Relaxed structures from a DFT study of these cases:
- an O vacancy with added 2 F near the interface of amorphous HfO2 on amorphous InGaZnO4
- an O vacancy near the interface of amorphous HfO2 on amorphous InGaZnO4

They can include metastable forms and reference structures, such as a clean host or a free molecule. Learned potentials proposed many of the starting structures, and made any amorphous part.

A periodic cell (F2Ga20Hf40In20O159Zn20), relaxed in r2SCAN:
261
Lattice="11 0 0 0 11 0 0 0 26.3517" pbc="T T T"
O 7.865 1.047 0.049
O 6.051 8.404 0.103
In 1.725 9.327 0.244
O 4.386 5.712 0.435
O 5.176 0.092 0.456
Ga 0.88 4.354 0.732
O 3.438 8.273 0.667
In 9.503 2.198 0.881
O 10.382 5.616 0.874
Zn 5.239 2.031 0.994
O 0.199 7.989 1.124
O 7.614 9.797 1.534
Zn 6.961 7.501 1.59
O 7.18 5.438 1.688
In 4.839 9.583 1.823
In 9.691 9.604 1.84
O 0.743 10.325 1.844
In 1.873 1.075 1.914
O 0.783 2.896 2.025
O 1.842 5.409 1.988
Zn 7.265 0.617 2.072
O 3.665 2.17 2.19
Ga 9.001 5.533 2.211
In 3.638 6.61 2.204
O 6.646 2.452 2.33
O 8.769 7.475 2.288
Ga 0.653 6.809 2.482
O 9.252 0.883 2.625
O 9.233 3.695 2.638
O 5.347 7.762 2.786
O 3.2 10.468 2.826
Zn 2.935 3.788 2.888
Zn 6.177 4.221 2.888
O 1.986 7.867 3.135
O 5.83 10.898 3.39
O 4.501 4.892 3.462
O 10.443 5.976 3.63
Ga 1.613 9.656 3.577
Zn 4.209 0.962 3.718
Zn 8.166 2.481 3.85
In 0.084 3.905 3.843
O 10.302 9.334 3.906
O 1.228 0.64 4.096
In 9.073 7.654 4.474
In 10.182 0.407 4.58
O 1.997 3.988 4.583
O 7.627 6.014 4.571
In 5.75 7.189 4.762
Ga 6.81 10.406 4.838
O 3.641 6.807 4.95
O 6.77 3.266 5.031
O 7.236 8.674 4.966
O 10.151 2.596 5.148
O 8.151 0.683 5.23
O 3.72 1.77 5.397
O 2.034 9.465 5.438
In 3.628 4.789 5.571
Ga 7.219 4.809 5.902
In 1.995 0.679 6.11
Zn 5.418 2.168 6.061
Ga 2.941 8.013 6.098
O 5.945 0.106 6.326
O 5.576 5.563 6.334
O 9.8 7.677 6.444
O 10.948 10.812 6.502
O 4.703 8.475 6.692
Zn 0.35 8.861 6.742
O 10.932 4.911 6.755
Ga 10.579 3.106 6.895
Ga 7.726 1.017 7.077
O 1.73 7.426 7.337
O 8.268 4.932 7.425
Ga 9.682 6.161 7.409
Ga 4.845 10.146 7.454
O 0.963 2.012 7.614
O 3.146 4.538 7.612
O 6.433 2.267 7.707
Zn 5.475 6.963 7.707
O 3.118 10.737 7.702
O 9.161 2.23 7.761
Zn 1.514 5.548 7.788
O 8.448 10.659 8.091
In 10.398 0.453 8.453
O 7.144 7.288 8.616
O 0.58 9.556 8.808
In 7.745 3.493 8.941
O 5.717 10.4 9.031
F 0.278 4.28 9.217
O 10.283 6.684 9.153
In 7.551 9.195 9.197
Zn 1.891 2.396 9.257
Ga 4.06 4.568 9.32
O 4.465 6.456 9.251
Ga 2.357 10.009 9.251
Zn 5.452 1.407 9.426
O 3.881 2.698 9.572
Ga 10.883 8.305 9.991
O 3.596 8.892 10.024
O 6.08 4.511 10.071
O 2.111 0.466 10.281
O 7.13 1.972 10.277
O 10.082 0.963 10.431
O 2.561 5.329 10.399
Ga 10.129 5.319 10.383
In 6.322 6.604 10.488
O 9.274 9.026 10.53
Ga 3.146 7.122 10.591
O 8.926 3.964 10.671
O 1.336 7.849 11.05
O 6.503 8.73 11.035
O 1.417 2.686 11.147
Ga 4.929 9.811 11.065
O 5.07 0.632 11.286
In 8.275 0.659 11.341
F 8.392 6.457 11.273
Zn 0.634 0.602 11.588
In 3.401 1.771 11.597
Zn 6.792 3.371 11.709
Ga 1.809 4.342 11.845
O 0.042 5.125 11.938
O 4.614 6.729 11.914
O 3.583 3.769 12.386
In 9.837 3.216 12.499
In 8.69 8.466 12.483
O 0.216 9.905 12.55
O 4.272 9.389 12.761
O 7.917 2.144 12.896
Ga 4.553 5.186 12.887
Ga 1.043 8.296 12.943
O 8.075 10.477 12.998
O 10.763 1.542 13.244
O 6.287 4.539 13.196
O 2.63 0.93 13.351
O 2.012 6.664 13.432
O 10.382 7.453 13.377
Zn 5.536 8.162 13.413
O 7.271 7.498 13.569
O 1.181 3.907 13.703
Zn 7.814 5.754 13.897
O 9.388 4.581 14.042
Zn 10.268 10.702 13.965
Hf 0.223 5.715 14.166
Zn 3.327 10.267 14.151
Hf 1.446 2.066 14.485
Hf 7.422 0.953 14.624
O 4.286 5.499 14.722
O 1.868 8.831 14.71
O 5.659 2.232 15.074
Hf 3.015 7.119 15.244
O 4.772 8.172 15.267
Hf 5.671 4.207 15.419
O 8.96 10.851 15.39
O 0.674 0.279 15.527
O 8.431 2.336 15.725
O 6.098 10.811 15.718
O 7.333 5.205 15.787
O 1.653 5.677 15.829
O 2.884 2.566 15.869
O 10.196 5.991 15.95
O 0.1 2.747 15.967
O 3.379 10.676 16.063
Hf 9.228 4.217 16.256
Hf 4.533 1.229 16.531
Hf 10 1.116 16.582
Hf 1.344 9.711 16.709
Hf 5.848 9.016 16.756
O 7.553 8.08 16.866
O 2.454 7.849 17.121
O 10.839 8.244 17.13
O 5.349 4.222 17.339
Hf 1.776 3.313 17.502
Hf 0.629 6.401 17.468
O 10.909 4.319 17.667
O 10.489 10.579 17.836
O 5.127 7.374 17.891
O 5.861 1.44 18.039
O 8.331 4.561 18.003
Hf 6.764 6.062 18.131
Hf 9.057 8.745 18.119
O 9.353 1.971 18.304
O 3.473 2.234 18.277
O 2.261 10.252 18.352
O 5.118 9.893 18.517
O 2.131 5.119 18.56
O 7.98 10.391 18.565
O 1.031 1.966 18.699
Hf 3.569 8.477 19.005
Hf 5.219 3.181 19.162
O 8.131 7.158 19.156
Hf 9.856 3.769 19.336
O 10.604 6.093 19.328
Hf 9.678 0.413 19.648
Hf 6.321 0.227 19.75
Hf 2.568 0.816 19.695
O 5.868 5.245 19.685
O 1.675 7.745 19.661
O 9.984 8.874 19.976
O 6.854 2.475 20.163
O 4.57 1.254 20.379
Hf 1.405 5.746 20.385
O 0.517 0.135 20.616
O 8.661 4.771 20.567
O 4.278 7.561 20.642
O 3.011 9.894 20.607
O 0.453 4.016 20.745
O 9.703 2.189 20.777
O 4.16 3.817 20.79
O 8.117 0.155 20.924
Hf 9.27 6.701 20.905
Hf 0.804 9.093 21.027
O 2.277 1.97 21.393
O 5.985 9.909 21.44
Hf 4.683 5.702 21.591
Hf 7.531 3.528 21.729
O 0.179 7.011 21.747
O 7.893 7.82 21.841
Hf 0.392 2.222 21.889
O 2.563 5.927 21.997
Hf 4.127 2.321 22.327
O 6.525 5.195 22.282
Hf 4.188 9.212 22.256
Hf 7.905 9.767 22.395
O 2.084 8.679 22.598
O 10.067 9.537 22.572
O 4.026 0.21 22.838
O 6.158 2.407 22.869
O 8.977 5.67 22.876
O 5.089 7.377 23.087
O 4.159 4.279 23.212
O 8.699 2.915 23.266
O 0.617 0.805 23.46
O 0.4 3.389 23.528
Hf 1.536 6.958 23.459
Hf 7.258 6.72 23.559
O 8.513 0.12 24.004
O 7.263 8.754 24.115
O 3.261 2.114 24.296
Hf 9.694 4.427 24.354
Hf 10.394 10.418 24.372
O 3.959 9.256 24.506
O 6.114 0.3 24.556
Hf 7.302 1.989 24.578
O 0.1 6.024 24.606
O 2.956 6.328 24.704
Hf 4.115 0.233 24.868
O 5.899 5.833 24.881
O 0.612 8.632 24.887
Hf 1.198 2.062 25.017
Hf 4.003 4.345 25.18
O 8.486 6.342 25.273
Hf 4.584 7.412 25.316
O 8.252 3.592 25.637
O 5.576 3.063 25.719
Hf 7.26 10.026 25.789
O 10.774 0.819 25.918
O 10.755 3.354 25.938
Hf 10.152 7.28 25.869
O 9.294 9.261 25.908
O 2.266 3.686 26.022
O 2.37 0.392 26.11
Zn 6.86 4.829 26.241

A periodic cell (F2Ga20Hf40In20O159Zn20), relaxed in r2SCAN:
261
Lattice="11 0 0 0 11 0 0 0 26.3517" pbc="T T T"
O 7.879 1.05 0.064
O 6.057 8.404 0.111
In 1.719 9.32 0.243
O 4.381 5.718 0.439
O 5.179 0.095 0.476
Ga 0.871 4.346 0.717
O 3.439 8.277 0.675
In 9.537 2.166 0.899
O 10.382 5.612 0.91
Zn 5.229 2.034 0.998
O 0.204 7.976 1.128
O 7.634 9.787 1.538
Zn 6.991 7.526 1.607
O 7.189 5.447 1.702
In 4.834 9.582 1.831
In 1.883 1.051 1.917
In 9.695 9.56 1.881
O 0.738 10.306 1.861
O 0.749 2.851 1.988
O 1.848 5.376 1.981
Zn 7.262 0.606 2.066
O 3.659 2.16 2.206
In 3.641 6.614 2.208
Ga 8.997 5.537 2.268
O 8.79 7.478 2.342
O 6.621 2.437 2.351
Ga 0.652 6.774 2.474
O 9.247 0.885 2.673
O 9.226 3.683 2.664
O 5.363 7.766 2.789
Zn 2.944 3.789 2.883
Zn 6.194 4.224 2.903
O 3.197 10.456 2.853
O 1.984 7.837 3.131
O 5.853 10.877 3.413
O 4.506 4.895 3.451
Ga 1.598 9.624 3.586
Zn 4.232 0.951 3.731
O 10.471 5.95 3.665
Zn 8.132 2.46 3.838
In 0.101 3.854 3.802
O 10.338 9.317 3.953
O 1.218 0.647 4.105
O 7.689 6.02 4.549
In 10.194 0.407 4.625
O 1.997 4.015 4.579
In 9.146 7.623 4.57
In 5.803 7.216 4.752
Ga 6.843 10.417 4.869
O 6.78 3.307 5.022
O 3.675 6.832 4.958
O 7.307 8.688 5.006
O 8.178 0.72 5.256
O 10.231 2.674 5.25
O 3.746 1.751 5.41
O 2.027 9.445 5.444
In 3.669 4.807 5.527
Ga 7.289 4.835 5.903
In 2.007 0.651 6.096
Zn 5.438 2.198 6.086
Ga 2.985 8.034 6.116
O 5.974 0.144 6.34
O 5.647 5.614 6.296
O 9.921 7.547 6.546
O 10.954 10.786 6.539
O 4.752 8.526 6.661
Zn 0.373 8.843 6.83
Ga 10.669 3.118 6.988
Ga 7.764 1.05 7.109
O 8.349 4.944 7.416
O 3.276 4.446 7.534
O 0.065 4.828 7.531
O 1.853 7.486 7.452
Ga 4.856 10.185 7.455
O 1.017 1.952 7.643
O 6.508 2.328 7.702
Ga 9.746 6.167 7.718
Zn 5.534 7.012 7.654
O 3.105 10.72 7.703
O 9.226 2.237 7.817
Zn 1.782 5.623 8.053
O 8.459 10.675 8.125
In 10.4 0.465 8.502
O 7.178 7.304 8.612
O 0.525 9.578 8.894
In 7.852 3.556 8.97
O 5.746 10.438 9.016
Zn 2.147 2.13 9.149
O 4.447 6.42 9.132
Ga 4.215 4.482 9.2
In 7.535 9.21 9.24
Ga 2.356 9.903 9.231
Zn 5.583 1.4 9.434
O 4.006 2.619 9.52
O 10.206 6.768 9.467
O 3.687 8.848 9.911
O 6.079 4.517 9.981
O 2.446 5.3 10.072
Ga 10.828 8.449 10.218
O 2.236 0.342 10.317
O 7.239 2.007 10.278
In 6.192 6.635 10.42
O 10.082 1.058 10.496
Ga 3.131 7.096 10.458
O 8.918 4.181 10.742
O 9.161 9.182 10.664
O 1.503 2.586 10.963
Ga 9.852 5.829 11.047
O 1.456 7.896 10.987
O 6.413 8.702 11.023
Ga 4.892 9.802 11.068
O 5.173 0.609 11.315
In 8.259 0.567 11.354
F 8.07 6.497 11.4
Zn 0.695 0.572 11.552
In 3.486 1.724 11.595
Ga 1.869 4.252 11.568
Zn 6.878 3.391 11.695
O 4.489 6.679 11.813
O 0.158 4.842 11.898
O 3.621 3.823 12.123
In 9.869 3.074 12.35
O 0.23 9.832 12.408
O 10.308 7.105 12.522
In 8.674 8.551 12.72
O 4.205 9.34 12.741
Ga 4.544 5.179 12.847
O 7.966 2.126 12.877
Ga 1.021 8.235 12.868
O 7.842 10.492 13.035
O 6.263 4.522 13.147
O 10.857 1.479 13.213
O 2.718 0.919 13.347
O 1.92 6.658 13.433
Zn 5.533 8.206 13.415
O 1.376 3.815 13.689
O 7.215 7.486 13.669
Zn 7.816 5.718 13.819
O 9.418 4.536 13.907
Zn 10.412 10.613 14.03
Hf 0.343 5.486 14.072
Zn 3.318 10.217 14.174
Hf 1.494 2.001 14.491
F 9.933 8.723 14.464
Hf 7.408 0.973 14.608
O 4.262 5.493 14.661
O 1.832 8.807 14.686
O 5.642 2.25 15.076
Hf 2.979 7.115 15.245
O 4.723 8.172 15.271
Hf 5.653 4.218 15.411
O 8.944 10.976 15.374
O 0.677 0.257 15.537
O 8.423 2.412 15.718
O 7.335 5.2 15.705
O 6.077 10.816 15.725
O 1.712 5.576 15.826
O 10.268 5.971 15.798
O 2.916 2.543 15.877
O 0.131 2.757 15.919
O 3.365 10.655 16.075
Hf 9.191 4.26 16.187
Hf 4.533 1.209 16.53
Hf 9.992 1.167 16.573
Hf 1.277 9.673 16.727
Hf 5.809 9.024 16.757
O 7.498 8.054 16.907
O 2.398 7.817 17.105
O 10.803 8.201 17.189
O 5.365 4.273 17.337
Hf 0.602 6.357 17.41
Hf 1.77 3.32 17.468
O 10.872 4.319 17.624
O 10.447 10.577 17.808
O 5.073 7.391 17.898
O 5.85 1.461 18.042
O 8.32 4.624 17.958
Hf 6.736 6.092 18.145
Hf 9.026 8.743 18.13
O 9.316 1.976 18.303
O 3.46 2.255 18.287
O 2.213 10.232 18.354
O 2.102 5.116 18.546
O 5.086 9.916 18.511
O 1.01 1.958 18.646
O 7.947 10.391 18.577
Hf 3.543 8.483 19.015
Hf 5.205 3.197 19.156
O 8.107 7.172 19.185
Hf 9.829 3.781 19.305
O 10.59 6.092 19.309
Hf 9.654 0.416 19.638
Hf 2.546 0.823 19.681
O 5.836 5.276 19.695
O 1.672 7.754 19.688
Hf 6.305 0.238 19.753
O 9.967 8.895 19.978
O 6.833 2.49 20.166
O 4.553 1.258 20.379
Hf 1.385 5.75 20.366
O 8.632 4.774 20.543
O 0.497 0.151 20.607
O 2.998 9.912 20.61
O 0.43 4.015 20.722
O 4.269 7.582 20.653
O 9.681 2.201 20.762
O 4.154 3.818 20.792
O 8.105 0.166 20.932
Hf 9.259 6.694 20.9
Hf 0.787 9.104 21.031
O 2.26 1.975 21.379
O 5.98 9.909 21.442
Hf 4.673 5.706 21.591
Hf 7.532 3.526 21.733
O 0.162 7.01 21.745
Hf 0.372 2.226 21.873
O 7.897 7.817 21.853
O 2.548 5.921 21.984
Hf 4.117 2.319 22.32
O 6.514 5.191 22.283
Hf 4.18 9.214 22.255
Hf 7.899 9.767 22.395
O 2.075 8.676 22.598
O 10.066 9.539 22.573
O 4.026 0.212 22.841
O 6.152 2.409 22.876
O 8.962 5.645 22.865
O 5.087 7.375 23.09
O 4.149 4.278 23.215
O 8.702 2.891 23.264
Hf 1.531 6.95 23.449
O 0.604 0.805 23.454
O 0.397 3.388 23.519
Hf 7.25 6.715 23.557
O 8.508 0.106 24.017
O 7.253 8.752 24.117
O 3.249 2.106 24.293
Hf 9.684 4.417 24.345
Hf 10.393 10.41 24.374
O 3.958 9.258 24.51
O 6.114 0.3 24.574
Hf 7.297 1.993 24.585
O 0.097 6.013 24.609
O 2.955 6.335 24.702
Hf 4.116 0.233 24.871
O 5.893 5.831 24.887
O 0.61 8.624 24.888
Hf 1.194 2.06 25.003
Hf 4.004 4.348 25.18
O 8.486 6.341 25.27
Hf 4.583 7.415 25.32
O 8.233 3.603 25.619
O 5.565 3.058 25.725
Hf 7.272 10.019 25.789
O 10.786 0.808 25.922
O 10.739 3.35 25.928
Hf 10.154 7.271 25.871
O 9.297 9.245 25.908
O 2.26 3.685 26.012
O 2.375 0.381 26.121
Zn 6.872 4.85 26.25

A periodic cell (F2Ga20Hf40In20O159Zn20), relaxed in r2SCAN:
261
Lattice="11 0 0 0 11 0 0 0 26.3517" pbc="T T T"
O 7.873 1.024 0.035
O 6.046 8.393 0.091
In 1.71 9.312 0.248
O 4.368 5.705 0.425
O 5.164 0.089 0.454
Ga 0.858 4.345 0.725
O 3.428 8.264 0.661
In 9.499 2.176 0.885
O 10.355 5.594 0.901
Zn 5.192 2.029 0.977
O 0.204 7.96 1.126
O 7.599 9.78 1.527
Zn 6.959 7.489 1.587
O 7.156 5.425 1.677
In 4.831 9.575 1.812
O 0.714 10.302 1.848
In 1.853 1.055 1.908
In 9.668 9.559 1.867
Zn 7.232 0.598 2.041
O 0.737 2.859 1.996
O 1.823 5.381 1.988
O 3.637 2.165 2.197
O 6.635 2.443 2.25
In 3.621 6.601 2.197
Ga 8.961 5.523 2.251
O 8.774 7.469 2.287
Ga 0.632 6.777 2.492
O 9.227 0.87 2.641
O 9.204 3.675 2.664
O 5.337 7.763 2.765
O 3.183 10.458 2.801
Zn 2.923 3.78 2.916
Zn 6.135 4.197 2.877
O 1.967 7.841 3.141
O 5.827 10.887 3.404
O 4.465 4.908 3.45
Ga 1.604 9.638 3.568
Zn 4.193 0.94 3.715
O 10.433 5.946 3.661
Zn 8.101 2.423 3.797
In 0.07 3.848 3.807
O 10.291 9.299 3.935
O 1.205 0.634 4.082
O 7.597 6.028 4.427
In 9.094 7.61 4.538
In 10.175 0.385 4.599
O 1.964 4.024 4.596
In 5.766 7.219 4.734
O 6.657 3.267 4.882
Ga 6.819 10.414 4.855
O 3.664 6.845 4.958
O 7.271 8.684 4.979
O 8.151 0.722 5.226
O 10.22 2.595 5.205
O 3.705 1.743 5.389
O 2.07 9.497 5.41
In 3.598 4.842 5.581
Ga 7.219 4.788 5.738
Zn 5.4 2.183 6.046
In 1.994 0.641 6.097
Ga 2.967 8.065 6.092
O 5.97 0.134 6.346
O 5.629 5.592 6.296
O 9.86 7.497 6.519
O 10.948 10.725 6.499
O 4.712 8.553 6.666
Zn 0.342 8.791 6.805
Ga 10.581 3.069 6.945
O 8.506 4.651 6.986
Ga 7.727 1.029 7.089
O 1.798 7.484 7.362
O 0.084 4.729 7.508
Ga 4.877 10.185 7.496
O 0.968 1.92 7.635
O 3.21 4.576 7.613
Ga 9.733 6.021 7.574
Zn 5.417 7 7.642
O 6.463 2.333 7.663
O 3.147 10.795 7.731
O 9.19 2.163 7.828
O 8.466 10.62 8.022
Zn 1.665 5.713 8.19
In 10.405 0.4 8.445
O 6.995 7.494 8.571
In 7.818 3.57 8.863
O 0.632 9.574 8.864
F 8.503 5.66 9.135
O 5.751 10.508 9.065
Zn 1.991 2.33 9.184
O 4.45 6.499 9.228
Ga 4.146 4.593 9.278
O 10.706 6.62 9.303
In 7.586 9.286 9.264
Ga 2.402 10.056 9.274
Zn 5.489 1.487 9.437
O 3.914 2.731 9.57
O 6.093 4.584 10.022
O 3.682 8.955 9.992
Ga 0.007 8.305 10.066
O 7.154 2.092 10.245
O 2.446 5.429 10.201
O 2.14 0.495 10.346
O 10.05 0.815 10.433
In 6.296 6.694 10.416
O 9.309 8.838 10.543
Ga 9.821 5.57 10.603
Ga 3.183 7.197 10.587
O 9.033 3.893 10.775
O 1.35 2.806 10.978
O 6.524 8.789 11.075
Ga 4.963 9.903 11.075
O 1.488 7.996 11.152
O 5.093 0.728 11.322
In 8.24 0.789 11.37
F 8.338 6.429 11.506
Zn 0.61 0.563 11.575
In 3.395 1.861 11.593
Zn 6.915 3.506 11.683
Ga 1.742 4.442 11.705
O 0.042 5.271 11.944
O 4.606 6.773 11.879
O 3.513 3.918 12.248
In 9.928 3.251 12.564
In 8.782 8.595 12.573
O 0.126 9.882 12.573
O 4.307 9.449 12.766
O 7.934 2.221 12.934
Ga 4.548 5.243 12.877
Ga 1.081 8.333 13.009
O 8.027 10.561 12.998
O 10.813 1.526 13.21
O 6.289 4.616 13.177
O 2.657 0.996 13.341
O 10.422 7.48 13.443
Zn 5.611 8.273 13.42
O 2.042 6.675 13.475
O 1.127 3.893 13.627
O 7.341 7.635 13.663
Zn 7.822 5.852 13.921
Zn 10.307 10.755 14.018
O 9.39 4.639 14.056
Hf 0.253 5.735 14.183
Zn 3.37 10.322 14.157
Hf 1.461 2.097 14.495
Hf 7.422 0.993 14.624
O 4.295 5.512 14.718
O 1.904 8.874 14.715
O 5.661 2.265 15.057
Hf 3.043 7.132 15.262
O 4.784 8.204 15.262
Hf 5.694 4.237 15.409
O 8.964 10.89 15.396
O 0.685 0.314 15.531
O 8.432 2.373 15.74
O 6.098 10.841 15.721
O 7.342 5.255 15.793
O 2.892 2.62 15.86
O 0.089 2.783 15.944
O 1.679 5.67 15.851
O 10.222 6.02 15.969
O 3.378 10.73 16.062
Hf 9.237 4.254 16.254
Hf 4.546 1.27 16.529
Hf 10.001 1.153 16.598
Hf 1.345 9.735 16.716
Hf 5.86 9.041 16.76
O 7.557 8.091 16.873
O 2.455 7.87 17.123
O 10.851 8.267 17.134
O 5.355 4.224 17.323
Hf 1.789 3.346 17.504
Hf 0.643 6.422 17.482
O 10.915 4.329 17.675
O 10.493 10.598 17.829
O 5.126 7.388 17.877
O 5.865 1.452 18.039
O 8.333 4.577 18.001
Hf 6.771 6.081 18.125
Hf 9.063 8.757 18.119
O 9.345 1.978 18.318
O 3.479 2.258 18.273
O 2.269 10.263 18.351
O 5.122 9.9 18.523
O 2.141 5.136 18.573
O 7.978 10.399 18.561
O 1.037 1.973 18.671
Hf 3.57 8.486 19.006
Hf 5.227 3.198 19.161
O 8.136 7.171 19.158
Hf 9.854 3.772 19.336
O 10.602 6.109 19.329
Hf 9.678 0.41 19.656
Hf 2.569 0.83 19.69
O 5.863 5.257 19.671
O 1.67 7.753 19.659
Hf 6.32 0.236 19.753
O 9.985 8.911 19.971
O 6.854 2.481 20.163
O 4.567 1.259 20.375
Hf 1.4 5.755 20.395
O 0.523 0.148 20.612
O 8.653 4.771 20.561
O 4.275 7.566 20.639
O 3.008 9.901 20.606
O 0.45 4.021 20.741
O 9.702 2.191 20.781
O 4.164 3.821 20.788
O 8.114 0.158 20.925
Hf 9.265 6.692 20.908
Hf 0.803 9.104 21.03
O 2.275 1.981 21.387
O 5.984 9.909 21.439
Hf 4.677 5.705 21.591
Hf 7.533 3.525 21.735
O 0.171 7.015 21.749
O 7.891 7.812 21.838
Hf 0.39 2.223 21.891
O 2.558 5.935 22.001
Hf 4.124 2.322 22.326
O 6.518 5.19 22.276
Hf 4.184 9.213 22.256
Hf 7.903 9.76 22.389
O 2.079 8.681 22.598
O 10.072 9.536 22.565
O 4.021 0.21 22.834
O 6.155 2.403 22.864
O 8.97 5.656 22.869
O 5.087 7.372 23.083
O 4.149 4.276 23.208
O 8.695 2.901 23.269
O 0.608 0.8 23.455
O 0.396 3.388 23.528
Hf 1.52 6.964 23.469
Hf 7.251 6.71 23.558
O 8.509 0.102 23.998
O 7.265 8.742 24.107
O 3.248 2.107 24.292
Hf 9.679 4.418 24.359
Hf 10.39 10.406 24.374
O 3.955 9.25 24.5
O 6.108 0.286 24.554
Hf 7.293 1.978 24.579
O 0.09 6.012 24.618
O 2.944 6.325 24.698
Hf 4.107 0.225 24.865
O 5.889 5.825 24.877
O 0.603 8.617 24.887
Hf 1.188 2.054 25.014
Hf 3.987 4.339 25.177
O 8.478 6.32 25.267
Hf 4.576 7.403 25.313
O 8.235 3.577 25.633
O 5.556 3.05 25.702
Hf 7.261 10.009 25.779
O 10.771 0.806 25.915
O 10.735 3.342 25.93
Hf 10.138 7.261 25.884
O 9.29 9.242 25.907
O 2.249 3.678 26.018
O 2.361 0.378 26.109
Zn 6.846 4.813 26.238
